Relaxed structures from a DFT study of the reaction SiMe3(NMe2) → SiMe3* + NMe2* (dissociative adsorption) on bare Al(111)

They can include metastable forms and reference structures, such as a clean host or a free molecule. Learned potentials proposed many of the starting structures, and made any amorphous part.

A slab (Al64C5H15NSi), relaxed in r2SCAN+rVV10 with the first 32 atoms held:
86
Lattice="11.281 0 0 -5.6405 9.7696 0 0 0 25" pbc="T T F"
Al 0 1.628 6
Al 2.82 1.628 6
Al 5.641 1.628 6
Al 8.461 1.628 6
Al -1.41 4.071 6
Al 1.41 4.071 6
Al 4.23 4.071 6
Al 7.051 4.071 6
Al -2.82 6.513 6
Al 0 6.513 6
Al 2.82 6.513 6
Al 5.641 6.513 6
Al -4.23 8.956 6
Al -1.41 8.956 6
Al 1.41 8.956 6
Al 4.23 8.956 6
Al 1.41 0.814 8.303
Al 4.23 0.814 8.303
Al 7.051 0.814 8.303
Al 9.871 0.814 8.303
Al 0 3.257 8.303
Al 2.82 3.257 8.303
Al 5.64 3.257 8.303
Al 8.461 3.257 8.303
Al -1.41 5.699 8.303
Al 1.41 5.699 8.303
Al 4.23 5.699 8.303
Al 7.051 5.699 8.303
Al -2.82 8.141 8.303
Al 0 8.141 8.303
Al 2.82 8.141 8.303
Al 5.641 8.141 8.303
Al 2.819 0.027 10.594
Al 8.459 0.004 10.589
Al 1.433 2.431 10.598
Al 4.207 2.429 10.586
Al 7.055 2.447 10.584
Al 9.867 2.445 10.58
Al -2.821 4.887 10.589
Al -0.002 4.887 10.584
Al 2.817 4.892 10.582
Al 5.647 4.888 10.577
Al -4.228 7.323 10.585
Al -1.412 7.32 10.583
Al 1.407 7.326 10.594
Al 4.231 7.324 10.588
Al 0.004 9.766 10.578
Al 5.638 9.767 10.579
Al 4.221 4.06 12.841
Al 0.019 1.631 12.863
Al 5.62 1.628 12.857
Al 8.462 1.631 12.911
Al -1.413 4.073 12.886
Al 1.424 4.057 12.881
Al 7.048 4.069 12.9
Al -2.824 6.509 12.906
Al -0.002 6.512 12.912
Al 2.819 6.517 12.912
Al 5.64 6.509 12.906
Al -4.217 8.966 12.872
Al -1.421 8.96 12.852
Al 1.412 8.957 12.907
Al 4.226 8.951 12.884
Al 2.803 1.619 13.514
H 11.239 0.067 15.505
H 4.846 0.571 15.55
H 0.185 3.224 15.539
H 4.69 2.929 15.572
N 3.024 1.635 15.764
H 3.146 3.758 15.81
H -2.196 9.322 15.897
C 3.921 0.506 16.128
C 3.738 2.893 16.108
H -4.459 8.861 16.317
C -5.085 9.751 16.415
C 0.492 3.06 16.575
Si 1.515 1.526 16.794
H 1.002 3.96 16.924
H 4.177 0.539 17.192
H -0.421 2.949 17.168
H 3.949 2.945 17.181
H 5.505 9.574 17.246
C 2.042 1.425 18.591
H 2.522 0.477 18.839
H 2.698 2.236 18.91
H 1.134 1.492 19.198

A slab (Al64C5H15NSi), relaxed in r2SCAN+rVV10 with the first 32 atoms held:
86
Lattice="11.281 0 0 -5.6405 9.7696 0 0 0 25" pbc="T T F"
Al 0 1.628 6
Al 2.82 1.628 6
Al 5.64 1.628 6
Al 8.461 1.628 6
Al -1.41 4.071 6
Al 1.41 4.071 6
Al 4.23 4.071 6
Al 7.051 4.071 6
Al -2.82 6.513 6
Al 0 6.513 6
Al 2.82 6.513 6
Al 5.64 6.513 6
Al -4.23 8.956 6
Al -1.41 8.956 6
Al 1.41 8.956 6
Al 4.23 8.956 6
Al 1.41 0.814 8.303
Al 4.23 0.814 8.303
Al 7.051 0.814 8.303
Al 9.871 0.814 8.303
Al 0 3.257 8.303
Al 2.82 3.257 8.303
Al 5.64 3.257 8.303
Al 8.461 3.257 8.303
Al -1.41 5.699 8.303
Al 1.41 5.699 8.303
Al 4.23 5.699 8.303
Al 7.051 5.699 8.303
Al -2.82 8.141 8.303
Al 0 8.141 8.303
Al 2.82 8.141 8.303
Al 5.64 8.141 8.303
Al 2.822 0.027 10.592
Al 8.46 0.002 10.595
Al 1.436 2.43 10.593
Al 4.207 2.426 10.595
Al 7.053 2.442 10.578
Al 9.865 2.448 10.579
Al -2.817 4.885 10.587
Al -0.002 4.885 10.588
Al 2.817 4.89 10.581
Al 5.643 4.889 10.576
Al -1.41 7.321 10.58
Al 1.407 7.328 10.593
Al 4.233 7.328 10.591
Al 7.052 7.322 10.583
Al 0.007 9.766 10.585
Al 5.634 9.766 10.576
Al 0.011 1.633 12.84
Al 5.618 1.622 12.873
Al 8.46 1.63 12.906
Al -1.411 4.071 12.903
Al 1.414 4.056 12.876
Al 4.224 4.059 12.852
Al 7.056 4.07 12.873
Al -2.818 6.512 12.898
Al 0.001 6.513 12.911
Al 2.822 6.521 12.896
Al 5.646 6.513 12.906
Al -4.223 8.973 12.853
Al -1.415 8.964 12.856
Al 1.412 8.955 12.917
Al 4.23 8.956 12.909
Al 2.828 1.645 13.505
H 5.594 3.279 15.477
H 2.727 4.715 15.546
H -2.969 9.137 15.54
H 0.723 0.708 15.576
N 2.689 1.477 15.76
H 0.804 2.463 15.784
H 4.259 0.049 15.915
C 3.192 0.127 16.129
C 1.241 1.515 16.099
H 5.824 1.768 16.355
C 5.369 2.759 16.409
C 2.744 4.376 16.583
Si 3.552 2.716 16.793
H 1.72 4.393 16.963
H 1.085 1.381 17.175
H 5.867 3.303 17.218
H 3.319 5.111 17.154
H -2.625 9.691 17.189
C 3.38 2.204 18.589
H 3.954 1.308 18.831
H 2.35 2.047 18.912
H 3.784 3.018 19.198

A slab (Al64C5H15NSi), relaxed in r2SCAN+rVV10 with the first 32 atoms held:
86
Lattice="11.281 0 0 -5.6405 9.7696 0 0 0 25" pbc="T T F"
Al 0 1.628 6
Al 2.82 1.628 6
Al 5.641 1.628 6
Al 8.461 1.628 6
Al -1.41 4.071 6
Al 1.41 4.071 6
Al 4.23 4.071 6
Al 7.051 4.071 6
Al -2.82 6.513 6
Al 0 6.513 6
Al 2.82 6.513 6
Al 5.641 6.513 6
Al -4.23 8.956 6
Al -1.41 8.956 6
Al 1.41 8.956 6
Al 4.23 8.956 6
Al 1.41 0.814 8.303
Al 4.23 0.814 8.303
Al 7.051 0.814 8.303
Al 9.871 0.814 8.303
Al 0 3.257 8.303
Al 2.82 3.257 8.303
Al 5.64 3.257 8.303
Al 8.461 3.257 8.303
Al -1.41 5.699 8.303
Al 1.41 5.699 8.303
Al 4.23 5.699 8.303
Al 7.051 5.699 8.303
Al -2.82 8.141 8.303
Al 0 8.141 8.303
Al 2.82 8.141 8.303
Al 5.641 8.141 8.303
Al 2.834 0.038 10.592
Al 1.429 2.407 10.564
Al 7.048 2.441 10.566
Al 9.864 2.441 10.576
Al 4.195 2.472 10.641
Al -2.811 4.891 10.57
Al 0.011 4.883 10.587
Al 2.844 4.881 10.602
Al 5.635 4.889 10.596
Al -4.22 7.333 10.57
Al -1.408 7.324 10.589
Al 1.396 7.322 10.587
Al 4.226 7.328 10.58
Al -0.018 9.762 10.601
Al 2.801 9.768 10.583
Al 5.622 9.765 10.563
Al 1.487 3.931 12.84
Al 7.1 4.078 12.829
Al -4.213 8.992 12.828
Al 0.015 1.603 12.858
Al 5.609 1.609 12.851
Al 8.454 1.616 12.889
Al -1.377 4.046 12.886
Al -2.787 6.495 12.879
Al 0.016 6.48 12.909
Al 2.824 6.531 12.868
Al 5.672 6.572 12.881
Al 1.394 8.945 12.908
Al -1.432 8.977 12.914
Al 4.206 8.961 12.887
Al 4.316 4.17 13.178
Al 3.162 1.978 14.29
N 4.084 3.627 15.077
H 5.981 2.711 15.351
H 2.24 4.637 15.383
H -4.568 8.503 15.579
H -0.277 1.435 15.935
C 5.31 3.402 15.864
C 3.196 4.479 15.887
H 5.847 4.345 16.021
H -2.874 8.25 16.009
H 3.653 5.461 16.062
Si 2.137 0.896 16.319
C -3.779 8.802 16.274
C 0.466 1.688 16.697
H 0.524 2.778 16.748
H 5.064 2.976 16.84
H 2.997 4.014 16.858
H -4.088 8.478 17.275
H 4.237 0.764 17.703
H 0.091 1.325 17.66
C 3.232 1.167 17.841
H 3.325 2.217 18.123
H 2.779 0.641 18.689

A slab (Al64C5H15NSi), relaxed in r2SCAN+rVV10 with the first 32 atoms held:
86
Lattice="11.281 0 0 -5.6405 9.7696 0 0 0 25" pbc="T T F"
Al 0 1.628 6
Al 2.82 1.628 6
Al 5.641 1.628 6
Al 8.461 1.628 6
Al -1.41 4.071 6
Al 1.41 4.071 6
Al 4.23 4.071 6
Al 7.051 4.071 6
Al -2.82 6.513 6
Al 0 6.513 6
Al 2.82 6.513 6
Al 5.641 6.513 6
Al -4.23 8.956 6
Al -1.41 8.956 6
Al 1.41 8.956 6
Al 4.23 8.956 6
Al 1.41 0.814 8.303
Al 4.23 0.814 8.303
Al 7.051 0.814 8.303
Al 9.871 0.814 8.303
Al 0 3.257 8.303
Al 2.82 3.257 8.303
Al 5.64 3.257 8.303
Al 8.461 3.257 8.303
Al -1.41 5.699 8.303
Al 1.41 5.699 8.303
Al 4.23 5.699 8.303
Al 7.051 5.699 8.303
Al -2.82 8.141 8.303
Al 0 8.141 8.303
Al 2.82 8.141 8.303
Al 5.641 8.141 8.303
Al 2.83 0.04 10.587
Al 8.446 0 10.584
Al 1.421 2.411 10.573
Al 7.046 2.44 10.57
Al 9.864 2.44 10.584
Al 4.19 2.471 10.63
Al -2.812 4.886 10.572
Al 0.007 4.883 10.586
Al 2.845 4.878 10.605
Al 5.637 4.887 10.596
Al -4.221 7.33 10.573
Al -1.41 7.319 10.584
Al 1.398 7.32 10.584
Al 4.229 7.327 10.578
Al -0.016 9.76 10.588
Al 5.623 9.767 10.568
Al 5.587 1.608 12.839
Al 1.47 3.949 12.849
Al 7.096 4.069 12.838
Al -4.207 8.99 12.831
Al 0.022 1.609 12.888
Al 8.451 1.614 12.896
Al -1.381 4.046 12.891
Al -2.788 6.489 12.882
Al 0.018 6.483 12.904
Al 2.832 6.535 12.861
Al 5.675 6.566 12.883
Al 1.394 8.946 12.902
Al -1.432 8.965 12.886
Al 4.214 8.962 12.889
Al 4.32 4.161 13.174
Al 3.077 2.011 14.282
N 4.046 3.634 15.072
H 5.897 2.635 15.361
H 2.246 4.726 15.367
H -4.386 8.388 15.573
C 5.242 3.34 15.878
C 3.202 4.548 15.864
H 3.7 5.517 15.997
H -1.359 8.578 15.964
H -5.455 9.715 16.036
H 5.814 4.254 16.076
Si 2.591 0.621 16.325
C -4.517 9.209 16.282
C -1.521 9.354 16.718
H 5.029 0.188 16.766
H 4.956 2.898 16.839
H 2.999 4.125 16.851
H -4.627 8.763 17.277
H 1.433 2.395 17.692
H -1.648 8.856 17.686
C 2.271 1.711 17.84
H 3.142 2.299 18.133
H 2.02 1.058 18.683

A slab (Al64C5H15NSi), relaxed in r2SCAN+rVV10 with the first 32 atoms held:
86
Lattice="11.281 0 0 -5.6405 9.7696 0 0 0 25" pbc="T T F"
Al 0 1.628 6
Al 2.82 1.628 6
Al 5.641 1.628 6
Al 8.461 1.628 6
Al -1.41 4.071 6
Al 1.41 4.071 6
Al 4.23 4.071 6
Al 7.051 4.071 6
Al -2.82 6.513 6
Al 0 6.513 6
Al 2.82 6.513 6
Al 5.641 6.513 6
Al -4.23 8.956 6
Al -1.41 8.956 6
Al 1.41 8.956 6
Al 4.23 8.956 6
Al 1.41 0.814 8.303
Al 4.23 0.814 8.303
Al 7.051 0.814 8.303
Al 9.871 0.814 8.303
Al 0 3.257 8.303
Al 2.82 3.257 8.303
Al 5.64 3.257 8.303
Al 8.461 3.257 8.303
Al -1.41 5.699 8.303
Al 1.41 5.699 8.303
Al 4.23 5.699 8.303
Al 7.051 5.699 8.303
Al -2.82 8.141 8.303
Al 0 8.141 8.303
Al 2.82 8.141 8.303
Al 5.641 8.141 8.303
Al 2.802 0.03 10.574
Al 5.648 0.025 10.61
Al -1.399 2.448 10.572
Al 1.45 2.433 10.592
Al 4.24 2.396 10.633
Al 7.056 2.435 10.595
Al -2.812 4.892 10.566
Al -0.006 4.892 10.581
Al 2.805 4.87 10.599
Al 5.634 4.877 10.571
Al -1.407 7.341 10.592
Al 1.397 7.318 10.585
Al 4.22 7.308 10.58
Al 7.045 7.319 10.575
Al 2.82 9.767 10.576
Al 5.628 9.755 10.563
Al 0.037 1.626 12.837
Al 7.082 4.112 12.823
Al 8.549 1.627 12.885
Al 4.183 4.018 12.867
Al -1.417 4.114 12.87
Al 1.397 4.054 12.889
Al 2.802 6.496 12.906
Al 5.617 6.498 12.89
Al -2.827 6.555 12.889
Al -0.026 6.553 12.908
Al 1.437 8.947 12.857
Al 4.222 8.924 12.877
Al -4.251 8.966 12.854
Al -1.493 9.104 12.871
Al 5.809 1.655 13.181
Al 3.401 1.698 14.377
N 5.292 1.71 15.107
H 5.392 3.814 15.38
H -0.346 9.38 15.425
H 0.013 0.035 15.663
H -0.064 3.092 15.676
C 5.665 0.523 15.897
C 5.708 2.895 15.877
H 6.755 0.442 15.984
H 6.799 2.925 15.988
H -4.261 8.909 16.326
C 0.785 0.049 16.437
Si 1.845 1.607 16.359
H 1.231 4.04 16.407
C 0.69 3.093 16.468
H 5.242 0.587 16.903
H 5.262 2.874 16.876
H 0.282 0.007 17.409
H 0.163 3.067 17.428
C 2.818 1.618 17.983
H 3.433 0.726 18.109
H 3.457 2.495 18.093
H 2.094 1.635 18.805

A slab (Al64C5H15NSi), relaxed in r2SCAN+rVV10 with the first 32 atoms held:
86
Lattice="11.281 0 0 -5.6405 9.7696 0 0 0 25" pbc="T T F"
Al 0 1.628 6
Al 2.82 1.628 6
Al 5.64 1.628 6
Al 8.461 1.628 6
Al -1.41 4.071 6
Al 1.41 4.071 6
Al 4.23 4.071 6
Al 7.051 4.071 6
Al -2.82 6.513 6
Al 0 6.513 6
Al 2.82 6.513 6
Al 5.64 6.513 6
Al -4.23 8.956 6
Al -1.41 8.956 6
Al 1.41 8.956 6
Al 4.23 8.956 6
Al 1.41 0.814 8.303
Al 4.23 0.814 8.303
Al 7.051 0.814 8.303
Al 9.871 0.814 8.303
Al 0 3.257 8.303
Al 2.82 3.257 8.303
Al 5.64 3.257 8.303
Al 8.461 3.257 8.303
Al -1.41 5.699 8.303
Al 1.41 5.699 8.303
Al 4.23 5.699 8.303
Al 7.051 5.699 8.303
Al -2.82 8.141 8.303
Al 0 8.141 8.303
Al 2.82 8.141 8.303
Al 5.64 8.141 8.303
Al 2.777 0.015 10.637
Al 5.638 0.021 10.602
Al 8.458 0.015 10.588
Al -1.404 2.433 10.588
Al 1.449 2.443 10.565
Al 4.205 2.411 10.593
Al 7.055 2.441 10.591
Al -0.002 4.892 10.577
Al 2.816 4.905 10.563
Al 5.642 4.873 10.569
Al 8.461 4.873 10.569
Al -1.41 7.33 10.565
Al 1.402 7.344 10.585
Al 4.228 7.331 10.581
Al 7.044 7.329 10.594
Al -5.625 9.751 10.602
Al 0.152 1.632 12.842
Al 4.209 4.04 12.825
Al -2.798 6.471 12.825
Al -1.414 8.997 12.844
Al 5.609 1.638 12.924
Al 8.495 1.631 12.91
Al -1.375 4.055 12.887
Al 1.437 4.073 12.857
Al 7.083 4.052 12.879
Al 0.008 6.528 12.889
Al 2.808 6.534 12.89
Al 5.61 6.456 12.879
Al 4.218 8.944 12.867
Al 1.409 8.976 12.909
Al -4.272 8.835 13.177
Al 2.68 1.168 14.282
N -3.908 9.305 15.076
H -2.152 8.137 15.34
H -0.071 0.612 15.396
H 4.258 4.699 15.572
C -3.091 8.357 15.854
C -5.089 9.635 15.893
H 5.424 3.432 15.969
H 1.274 4.309 15.984
H -3.628 7.411 16
H 5.579 8.743 16.067
Si 3.073 2.602 16.311
C 4.466 3.87 16.254
C 1.496 3.548 16.738
H 0.623 2.897 16.813
H -2.851 8.774 16.835
H 0.858 0.268 16.865
H 4.577 4.298 17.257
H 4.375 0.892 17.616
H 1.62 4.059 17.699
C 3.494 1.51 17.8
H 2.676 0.853 18.095
H 3.717 2.159 18.654
